Relaxed structures from a DFT study of interstitial H in a stack of orthorhombic Hf0.5Zr0.5O2 between TiN(111) electrodes

They can include metastable forms and reference structures, such as a clean host or a free molecule. Learned potentials proposed many of the starting structures, and made any amorphous part.

A periodic cell (HHf36N60O144Ti80Zr36, net moment 1.5 μB), relaxed in r2SCAN:
357
Lattice="15.1531 0 0 0 10.5307 0 -2.4378 1.1262 24.9902" pbc="T T T"
Ti 1.097 2.746 0.037
Ti 4.076 2.842 0.019
Ti 10.152 2.758 0.012
Ti 1.091 8.02 0.035
Ti 4.09 8.109 0.012
Ti 2.659 0.168 0.077
Ti 2.652 5.429 0.068
N 7.174 1.079 1.044
N 8.682 3.693 1.049
N 10.214 6.289 0.992
N 1.108 1.017 1.14
N 10.246 1.012 1.083
N 13.254 1.044 1.095
N 4.145 1.076 1.122
N 2.595 3.67 1.138
N 5.637 3.719 1.07
N 11.72 3.657 1.064
N 14.74 3.663 1.091
N 1.111 6.285 1.136
N 4.137 6.339 1.119
N 7.165 6.342 1.058
N 13.237 6.288 1.067
N 2.6 8.937 1.143
N 8.686 8.934 1.062
N 11.738 8.904 1.083
N 14.751 8.931 1.119
N 5.646 8.979 1.091
Ti 7.175 4.553 2.248
Ti 10.203 4.576 2.24
Ti 8.685 7.182 2.221
Ti 2.617 1.941 2.336
Ti 5.645 1.95 2.264
Ti 8.671 1.93 2.266
Ti 11.736 1.921 2.256
Ti 14.749 1.913 2.326
Ti 13.246 4.53 2.282
Ti 1.111 4.55 2.322
Ti 4.135 4.571 2.321
Ti 2.614 7.203 2.338
Ti 5.651 7.218 2.258
Ti 11.729 7.183 2.252
Ti 14.743 7.167 2.318
Ti 1.099 9.82 2.321
Ti 4.151 9.836 2.322
Ti 7.175 9.823 2.257
Ti 10.208 9.814 2.296
Ti 13.238 9.78 2.295
N 5.659 0.194 3.511
N 8.711 0.18 3.507
N 7.17 2.812 3.492
N 10.14 2.844 3.462
N 13.299 2.837 3.512
N 8.695 5.442 3.481
N 11.719 5.413 3.514
N 5.654 5.453 3.506
N 10.21 8.044 3.501
N 13.228 8.045 3.541
N 4.134 8.067 3.549
N 7.185 8.074 3.494
N 11.727 10.606 3.488
N 2.614 0.167 3.569
N 14.731 0.172 3.573
N 1.104 2.799 3.575
N 4.131 2.805 3.552
N 2.617 5.43 3.57
N 14.744 5.43 3.558
N 1.095 8.064 3.571
H 11.711 1.919 4.355
Ti 7.188 1.022 4.709
Ti 10.24 1.074 4.748
Ti 8.694 3.689 4.708
Ti 7.171 6.31 4.698
Ti 10.206 6.315 4.744
Ti 5.663 8.947 4.75
Ti 8.701 8.951 4.72
Ti 1.113 1.04 4.841
Ti 4.131 1.044 4.792
Ti 13.178 1.044 4.795
Ti 11.709 3.641 4.784
Ti -0.407 3.688 4.797
Ti 2.631 3.691 4.824
Ti 5.646 3.672 4.753
Ti 1.123 6.304 4.829
Ti 4.133 6.303 4.797
Ti 13.204 6.286 4.781
Ti -0.42 8.948 4.794
Ti 11.708 8.927 4.789
Ti 2.629 8.95 4.818
N 5.697 1.939 5.934
N 8.694 1.913 5.927
N 10.209 4.536 5.935
N 7.186 4.575 5.87
N 5.67 7.202 5.928
N 8.695 7.178 5.925
N 10.187 9.802 5.928
N 7.182 9.86 5.904
N -0.433 1.913 6.018
N 2.642 1.893 6.015
N 4.161 4.537 5.992
N 1.11 4.563 6.005
N 13.187 4.585 6.012
N -0.434 7.183 5.989
N 2.632 7.163 5.995
N 11.709 7.197 5.965
N 1.094 9.824 6.001
N 4.161 9.811 5.958
N 13.176 9.851 6.001
N 11.724 1.957 6.265
Ti 7.21 2.86 7.012
Ti 5.732 5.426 7.005
Ti 8.679 5.396 7.043
Ti 7.192 8.111 6.986
Ti 5.652 10.731 7.022
Ti 4.215 2.785 7.146
Ti 10.172 2.798 7.117
Ti 13.275 2.864 7.145
Ti -0.437 5.432 7.116
Ti 11.648 5.491 7.093
Ti 10.215 8.036 7.126
Ti 1.081 8.081 7.142
Ti 4.201 8.094 7.109
Ti 13.24 8.111 7.093
Ti -0.477 10.669 7.127
Ti 8.695 10.679 7.057
Ti 11.616 10.698 7.099
Ti 1.111 2.819 7.152
Ti 2.658 5.377 7.173
Ti 2.673 10.61 7.178
O 5.822 9.008 8.134
O 5.841 3.684 8.192
O 7.158 6.355 8.159
O 1.222 1.108 8.356
O 8.689 3.632 8.447
O 1.161 6.407 8.365
O -0.586 8.773 8.447
O 4.242 0.929 8.485
O 9.887 1.028 8.528
O -0.512 3.544 8.456
O 9.953 6.266 8.469
O 8.69 8.814 8.46
Zr 2.687 2.265 9.553
Zr 10.456 4.484 9.58
Zr 0.776 4.735 9.587
Zr 2.624 7.555 9.57
Zr 10.434 9.759 9.59
Zr 0.713 9.989 9.582
Zr 8.096 1.855 9.724
Zr 4.929 4.436 9.843
Zr 13.098 7.035 9.828
Zr 8.102 7.114 9.774
Zr 4.839 9.661 9.785
Zr 13.132 1.755 9.87
O 6.667 0.598 10.615
O 6.645 3.179 10.728
O 11.745 3.208 10.717
O 6.657 5.845 10.7
O 6.616 8.443 10.705
O 11.717 8.473 10.716
O 11.713 0.568 10.813
O 11.708 5.839 10.814
O 1.786 0.725 11.008
O 1.391 3.276 10.985
O -0.807 5.571 11.029
O 1.782 5.994 11.044
O 1.326 8.561 11.023
O 9.176 0.512 11.104
O 9.208 3.136 11.117
O 9.174 5.786 11.084
O -0.804 10.826 11.083
O 4.014 2.911 11.163
O 3.956 8.167 11.249
O 9.18 8.393 11.169
O -1.099 2.824 11.463
O 14.005 8.066 11.479
O 4.391 10.705 11.598
O 4.401 5.424 11.659
Hf 7.737 9.752 11.94
Hf 5.54 1.806 12.004
Hf 12.915 4.433 12.043
Hf 7.753 4.478 11.963
Hf 5.516 7.087 12.022
Hf 10.574 1.851 12.051
Hf 10.584 7.115 12.065
Hf 12.898 9.69 12.057
Hf 0.495 1.795 12.213
Hf 2.715 4.451 12.181
Hf 0.472 7.069 12.221
Hf 2.71 9.709 12.161
O 6.899 0.673 13.242
O 11.902 0.631 13.315
O 6.467 3.305 13.261
O 11.524 3.276 13.288
O 6.902 5.94 13.269
O 11.909 5.896 13.31
O 11.514 8.541 13.297
O 6.46 8.577 13.256
O 1.437 3.174 13.479
O 1.774 5.803 13.507
O 1.43 8.439 13.494
O 1.775 11.074 13.494
O 8.861 3.999 13.745
O 9.532 1.373 13.799
O 9.534 6.631 13.801
O 8.845 9.274 13.754
O -0.602 1.288 13.925
O 4.538 1.414 13.908
O -1.253 3.986 13.873
O 3.781 3.957 13.942
O -0.606 6.549 13.933
O 4.542 6.688 13.941
O 3.775 9.234 13.945
O -1.258 9.251 13.883
Zr 7.84 2.248 14.565
Zr 12.897 2.214 14.621
Zr 10.516 4.846 14.594
Zr 5.465 4.876 14.56
Zr 7.836 7.516 14.561
Zr 12.899 7.485 14.628
Zr 5.456 10.138 14.557
Zr 10.501 10.116 14.596
Zr 2.845 2.172 14.734
Zr 2.836 7.444 14.738
Zr 0.4 4.799 14.766
Zr 0.404 10.068 14.76
O 6.49 3.495 15.845
O 6.482 8.757 15.845
O 6.87 0.85 15.851
O 11.884 0.856 15.898
O 11.527 3.485 15.877
O 6.876 6.112 15.859
O 11.886 6.119 15.889
O 11.522 8.753 15.877
O 1.769 0.864 16.015
O 1.438 3.486 16.038
O 1.77 6.132 16.024
O 1.431 8.755 16.045
O 8.882 2.826 16.34
O 8.878 8.09 16.338
O -1.222 2.81 16.408
O 4.449 5.433 16.365
O 9.505 5.435 16.376
O -1.228 8.071 16.418
O 4.446 10.704 16.361
O 9.495 10.71 16.377
O 3.833 2.813 16.459
O -0.617 5.444 16.499
O 3.828 8.083 16.462
O -0.619 10.71 16.495
Hf 5.512 1.897 17.104
Hf 10.519 1.905 17.139
Hf 7.836 4.526 17.13
Hf 5.508 7.161 17.098
Hf 10.522 7.172 17.127
Hf 7.827 9.797 17.125
Hf 2.812 4.546 17.224
Hf 12.865 4.524 17.17
Hf 2.812 9.81 17.224
Hf 12.861 9.792 17.172
Hf 0.423 1.9 17.264
Hf 0.423 7.167 17.274
O 6.507 3.237 18.402
O 11.51 3.271 18.435
O 6.835 5.882 18.427
O 11.863 5.903 18.441
O 6.492 8.508 18.415
O 11.508 8.53 18.431
O 6.832 11.148 18.438
O 1.749 5.819 18.528
O 1.751 11.089 18.52
O 11.855 11.163 18.454
O 1.442 3.192 18.592
O 1.446 8.459 18.597
O 4.444 1.351 18.787
O 4.44 6.619 18.774
O 9.476 1.391 18.88
O -1.261 3.986 18.915
O 3.832 3.962 18.925
O 8.84 3.999 18.922
O 9.477 6.638 18.861
O 3.83 9.235 18.932
O -1.261 9.254 18.915
O 8.839 9.269 18.885
O -0.62 1.353 19.009
O -0.618 6.619 19.016
Zr 7.838 2.229 19.741
Zr 12.868 2.248 19.723
Zr 5.456 4.873 19.666
Zr 10.483 4.896 19.695
Zr 7.84 7.479 19.7
Zr 12.862 7.517 19.719
Zr 5.445 10.151 19.683
Zr 10.468 10.152 19.706
Zr 2.882 2.165 19.776
Zr 0.384 4.814 19.795
Zr 2.896 7.429 19.781
Zr 0.387 10.079 19.788
O 1.7 0.955 21.04
O 6.431 3.55 20.995
O 11.413 3.547 21.057
O 4.199 5.781 21.107
O 1.707 6.218 21.054
O 6.767 6.153 21.092
O 11.88 6.177 21.061
O 6.425 8.789 21.057
O 11.441 8.822 21.052
O 4.181 11.043 21.123
O 6.735 11.431 21.098
O 11.901 11.448 21.086
O 1.408 3.594 21.241
O 1.399 8.857 21.242
O 8.923 8.206 21.325
O -1.263 2.977 21.408
O 3.869 3.093 21.426
O 9.4 5.625 21.374
O -1.255 8.241 21.406
O 3.862 8.343 21.436
O 9.415 10.916 21.36
O 8.846 2.93 21.472
O -0.718 5.524 21.488
O -0.704 10.791 21.487
Hf 7.891 9.803 22.115
Hf 0.282 1.94 22.174
Hf 5.33 1.999 22.216
Hf 7.874 4.62 22.165
Hf 2.85 4.743 22.231
Hf 0.274 7.192 22.186
Hf 5.351 7.23 22.213
Hf 2.832 9.972 22.22
Hf 10.487 2.014 22.265
Hf 12.79 4.642 22.276
Hf 10.468 7.263 22.273
Hf 12.812 9.893 22.258
O 12.201 3.035 23.619
O 4.598 5.68 23.603
O 11.076 5.65 23.584
O 12.228 8.306 23.617
O 10.973 10.944 23.618
O 4.733 11.056 23.637
O 6.351 3.053 23.655
O 1.628 5.749 23.665
O 1.626 11.028 23.654
O 7.767 10.998 23.762
O 0.204 3.052 23.85
O 0.215 8.33 23.851
Ti 10.784 3.925 24.916
Ti 4.721 4.01 24.91
Ti 9.318 6.495 24.912
Ti 6.19 6.578 24.913
Ti 12.342 6.569 24.946
Ti 10.844 9.195 24.927
Ti 4.681 9.283 24.914
Ti 9.336 1.2 24.984
Ti 3.207 1.301 24.975
Ti 6.307 1.27 24.983
Ti 12.324 1.293 24.96
Ti 3.221 6.593 24.959
Ti 7.791 9.206 24.976

A periodic cell (HHf36N60O144Ti80Zr36, net moment 0.2 μB), relaxed in r2SCAN:
357
Lattice="15.1531 0 0 0 10.5307 0 -2.4378 1.1262 24.9902" pbc="T T T"
Ti 1.097 2.754 0.038
Ti 4.075 2.849 0.016
Ti 10.158 2.766 0.024
Ti 1.099 8.026 0.038
Ti 4.098 8.116 0.009
Ti 2.669 0.176 0.077
Ti 2.654 5.434 0.067
N 7.183 1.085 1.049
N 10.221 6.297 0.993
N 1.114 1.022 1.139
N 10.251 1.02 1.09
N 4.151 1.084 1.12
N 13.259 1.052 1.091
N 2.597 3.677 1.137
N 5.638 3.727 1.06
N 8.69 3.693 1.066
N 11.732 3.666 1.057
N 14.742 3.669 1.096
N 1.114 6.293 1.138
N 4.14 6.345 1.116
N 7.171 6.345 1.056
N 13.242 6.299 1.068
N 2.601 8.943 1.141
N 8.692 8.936 1.058
N 11.746 8.915 1.088
N 14.756 8.939 1.121
N 5.653 8.983 1.088
Ti 10.226 4.587 2.239
Ti 8.69 7.184 2.215
Ti 2.619 1.948 2.337
Ti 8.68 1.925 2.287
Ti 11.75 1.938 2.272
Ti 14.748 1.917 2.319
Ti 5.645 1.958 2.267
Ti 13.248 4.541 2.273
Ti 1.117 4.558 2.323
Ti 4.137 4.579 2.317
Ti 7.172 4.56 2.25
Ti 2.617 7.209 2.336
Ti 5.656 7.225 2.256
Ti 11.736 7.192 2.261
Ti 14.747 7.176 2.321
Ti 1.103 9.829 2.328
Ti 4.156 9.842 2.313
Ti 7.182 9.815 2.258
Ti 10.222 9.819 2.295
Ti 13.247 9.801 2.293
N 5.673 0.201 3.515
N 11.724 0.173 3.536
N 13.246 2.808 3.541
N 7.092 2.869 3.456
N 10.314 2.864 3.467
N 8.705 5.429 3.489
N 11.734 5.441 3.507
N 5.654 5.463 3.507
N 10.222 8.05 3.502
N 4.14 8.073 3.546
N 7.187 8.066 3.494
N 13.231 8.065 3.545
N 8.703 10.6 3.464
N 2.621 0.173 3.568
N 14.745 0.176 3.566
N 1.103 2.807 3.573
N 4.128 2.812 3.552
N 2.619 5.437 3.57
N 14.745 5.436 3.557
N 1.103 8.072 3.574
H 8.711 1.936 4.199
Ti 7.232 1.054 4.7
Ti 10.178 1.08 4.742
Ti 8.702 3.643 4.692
Ti 7.185 6.302 4.702
Ti 10.209 6.326 4.743
Ti 8.707 8.931 4.714
Ti 1.117 1.046 4.841
Ti 13.208 1.032 4.803
Ti 4.141 1.05 4.788
Ti -0.409 3.692 4.784
Ti 2.633 3.696 4.825
Ti 5.638 3.68 4.758
Ti 11.723 3.695 4.782
Ti 1.126 6.314 4.831
Ti 4.137 6.312 4.798
Ti 13.21 6.3 4.788
Ti 11.717 8.949 4.796
Ti -0.412 8.96 4.791
Ti 2.64 8.956 4.818
Ti 5.671 8.951 4.755
N 5.709 1.943 5.934
N 10.207 4.531 5.932
N 7.195 4.572 5.874
N 5.674 7.205 5.926
N 8.699 7.175 5.928
N 10.196 9.809 5.933
N 7.194 9.866 5.905
N -0.429 1.927 6.004
N 2.646 1.902 6.012
N 11.719 1.953 5.966
N 4.161 4.545 5.993
N 1.108 4.571 6.003
N 13.19 4.596 6.003
N -0.431 7.197 5.992
N 2.635 7.171 5.995
N 11.717 7.213 5.963
N 1.099 9.833 6.006
N 4.17 9.816 5.956
N 13.177 9.86 6.007
N 8.704 1.894 6.136
Ti 7.215 2.87 7.027
Ti 5.728 5.437 7.013
Ti 8.698 5.387 7.047
Ti 7.194 8.096 6.991
Ti 5.652 10.739 7.024
Ti 1.101 2.822 7.143
Ti 10.245 2.779 7.136
Ti 13.264 2.875 7.108
Ti -0.454 5.432 7.115
Ti 11.646 5.512 7.102
Ti 10.215 8.02 7.119
Ti 1.089 8.087 7.141
Ti 4.203 8.097 7.112
Ti 13.246 8.134 7.096
Ti -0.487 10.692 7.127
Ti 8.705 10.653 7.068
Ti 11.618 10.772 7.113
Ti 4.213 2.793 7.152
Ti 2.663 5.386 7.171
Ti 2.687 10.627 7.172
O 5.829 9.017 8.129
O 5.839 3.693 8.195
O 7.168 6.347 8.164
O 1.22 1.113 8.347
O -0.541 3.54 8.433
O 1.165 6.407 8.363
O -0.568 8.792 8.43
O 4.245 0.934 8.485
O 9.915 1.02 8.518
O 8.72 3.621 8.452
O 9.96 6.279 8.47
O 8.712 8.825 8.472
Zr 2.68 2.272 9.552
Zr 10.477 4.487 9.576
Zr 0.752 4.735 9.579
Zr 2.622 7.556 9.572
Zr 10.468 9.761 9.577
Zr 0.718 9.994 9.577
Zr 8.1 1.855 9.749
Zr 13.106 1.713 9.831
Zr 4.922 4.436 9.845
Zr 13.091 7.009 9.829
Zr 8.102 7.113 9.783
Zr 4.837 9.656 9.786
O 6.669 0.596 10.619
O 6.643 3.176 10.725
O 11.732 3.19 10.71
O 6.656 5.844 10.704
O 6.61 8.442 10.703
O 11.707 8.454 10.713
O 11.708 0.554 10.833
O 11.707 5.824 10.827
O 1.781 0.727 11.005
O 1.375 3.277 10.98
O -0.81 5.55 11.037
O 1.772 5.99 11.036
O 1.315 8.561 11.021
O 9.198 3.124 11.14
O 9.175 5.771 11.077
O -0.811 10.802 11.076
O 9.178 11.029 11.1
O 4.007 2.909 11.164
O 9.165 8.371 11.197
O 3.951 8.163 11.255
O 14.034 2.794 11.443
O 13.993 8.044 11.48
O 4.387 10.702 11.596
O 4.394 5.423 11.662
Hf 7.737 9.745 11.943
Hf 5.535 1.802 12.004
Hf 12.911 4.407 12.038
Hf 7.751 4.475 11.966
Hf 5.511 7.084 12.023
Hf 10.572 1.84 12.058
Hf 10.58 7.103 12.073
Hf 12.897 9.675 12.058
Hf 0.481 1.792 12.203
Hf 2.705 4.447 12.175
Hf 0.467 7.063 12.219
Hf 2.705 9.707 12.158
O 6.894 0.669 13.243
O 11.898 0.617 13.324
O 6.461 3.301 13.26
O 11.521 3.263 13.292
O 6.898 5.936 13.272
O 11.905 5.881 13.316
O 11.511 8.529 13.3
O 6.457 8.573 13.256
O 1.431 3.167 13.473
O 1.77 5.798 13.503
O 1.427 8.433 13.492
O 1.768 11.069 13.49
O 9.527 1.365 13.805
O 8.854 3.995 13.753
O 9.529 6.622 13.806
O 8.838 9.271 13.766
O -0.608 1.279 13.922
O 4.533 1.409 13.907
O -1.252 3.97 13.864
O 3.774 3.953 13.94
O -0.608 6.541 13.935
O 4.539 6.684 13.944
O -1.26 9.239 13.882
O 3.77 9.231 13.945
Zr 7.835 2.244 14.566
Zr 12.893 2.202 14.624
Zr 10.512 4.838 14.599
Zr 5.458 4.87 14.56
Zr 7.832 7.51 14.563
Zr 12.895 7.473 14.629
Zr 5.452 10.133 14.557
Zr 10.497 10.108 14.601
Zr 2.838 2.167 14.728
Zr 2.832 7.44 14.736
Zr 0.395 4.792 14.761
Zr 0.4 10.062 14.755
O 6.484 3.489 15.845
O 6.476 8.752 15.846
O 6.865 0.844 15.852
O 11.88 0.848 15.903
O 11.523 3.477 15.879
O 6.872 6.106 15.861
O 11.882 6.112 15.894
O 11.518 8.745 15.88
O 1.766 0.857 16.011
O 1.432 3.479 16.035
O 1.767 6.124 16.02
O 1.426 8.748 16.043
O 8.876 2.82 16.344
O 8.872 8.084 16.343
O -1.226 2.804 16.409
O 4.446 5.428 16.367
O 9.502 5.429 16.383
O -1.234 8.064 16.42
O 4.442 10.699 16.362
O 9.492 10.703 16.384
O 3.827 2.807 16.457
O -0.621 5.436 16.497
O 3.823 8.078 16.463
O -0.623 10.704 16.493
Hf 5.507 1.893 17.103
Hf 10.514 1.899 17.142
Hf 7.83 4.521 17.13
Hf 5.503 7.157 17.098
Hf 10.516 7.167 17.13
Hf 7.822 9.792 17.127
Hf 2.807 4.54 17.22
Hf 12.861 4.519 17.171
Hf 2.808 9.805 17.22
Hf 12.857 9.787 17.173
Hf 0.42 1.894 17.261
Hf 0.419 7.161 17.269
O 6.501 3.235 18.401
O 11.505 3.266 18.438
O 6.831 5.878 18.43
O 11.859 5.897 18.444
O 6.486 8.505 18.416
O 11.504 8.525 18.435
O 6.827 11.145 18.44
O 1.745 5.816 18.525
O 1.747 11.086 18.517
O 11.852 11.158 18.457
O 1.437 3.189 18.59
O 1.44 8.456 18.594
O 4.44 1.349 18.789
O 4.436 6.616 18.776
O 9.473 1.387 18.885
O -1.265 3.983 18.915
O 3.827 3.961 18.924
O 8.835 3.995 18.924
O 9.474 6.636 18.868
O 3.824 9.234 18.931
O -1.265 9.251 18.917
O 8.833 9.266 18.889
O -0.624 1.349 19.007
O -0.621 6.615 19.014
Zr 7.831 2.226 19.739
Zr 12.864 2.244 19.723
Zr 5.452 4.871 19.667
Zr 10.478 4.892 19.697
Zr 7.834 7.477 19.703
Zr 12.86 7.513 19.72
Zr 5.44 10.148 19.686
Zr 10.463 10.147 19.708
Zr 2.878 2.164 19.774
Zr 0.38 4.812 19.792
Zr 2.89 7.427 19.776
Zr 0.384 10.077 19.786
O 1.696 0.953 21.036
O 6.429 3.548 20.994
O 11.41 3.544 21.06
O 4.195 5.78 21.108
O 6.764 6.149 21.099
O 1.703 6.216 21.052
O 11.876 6.175 21.061
O 6.421 8.787 21.058
O 11.437 8.818 21.057
O 4.18 11.04 21.129
O 6.733 11.43 21.1
O 11.899 11.445 21.087
O 1.407 3.593 21.24
O 1.396 8.855 21.24
O 8.916 8.204 21.33
O -1.265 2.976 21.406
O 3.867 3.091 21.424
O 9.397 5.62 21.379
O -1.258 8.238 21.406
O 3.859 8.341 21.428
O 9.415 10.912 21.365
O 8.842 2.926 21.473
O -0.72 5.523 21.486
O -0.706 10.789 21.486
Hf 7.885 9.804 22.118
Hf 0.28 1.939 22.173
Hf 5.33 2.002 22.218
Hf 7.87 4.612 22.17
Hf 2.847 4.739 22.228
Hf 0.272 7.191 22.187
Hf 5.343 7.232 22.216
Hf 2.828 9.968 22.218
Hf 10.483 2.01 22.262
Hf 12.789 4.642 22.275
Hf 10.463 7.261 22.269
Hf 12.811 9.891 22.259
O 12.21 3.038 23.622
O 4.614 5.679 23.604
O 11.081 5.656 23.586
O 12.233 8.314 23.625
O 10.983 10.944 23.619
O 1.627 11.033 23.65
O 4.748 11.067 23.643
O 6.359 3.059 23.656
O 1.631 5.752 23.663
O 0.202 3.055 23.847
O 7.776 11.006 23.764
O 0.214 8.334 23.851
Ti 10.788 3.934 24.91
Ti 4.735 4.017 24.915
Ti 9.323 6.506 24.908
Ti 6.201 6.579 24.918
Ti 12.347 6.574 24.947
Ti 10.845 9.206 24.932
Ti 4.686 9.279 24.903
Ti 9.346 1.209 24.983
Ti 3.21 1.301 24.973
Ti 6.316 1.276 24.987
Ti 12.326 1.303 24.961
Ti 3.226 6.605 24.952
Ti 7.799 9.213 24.979
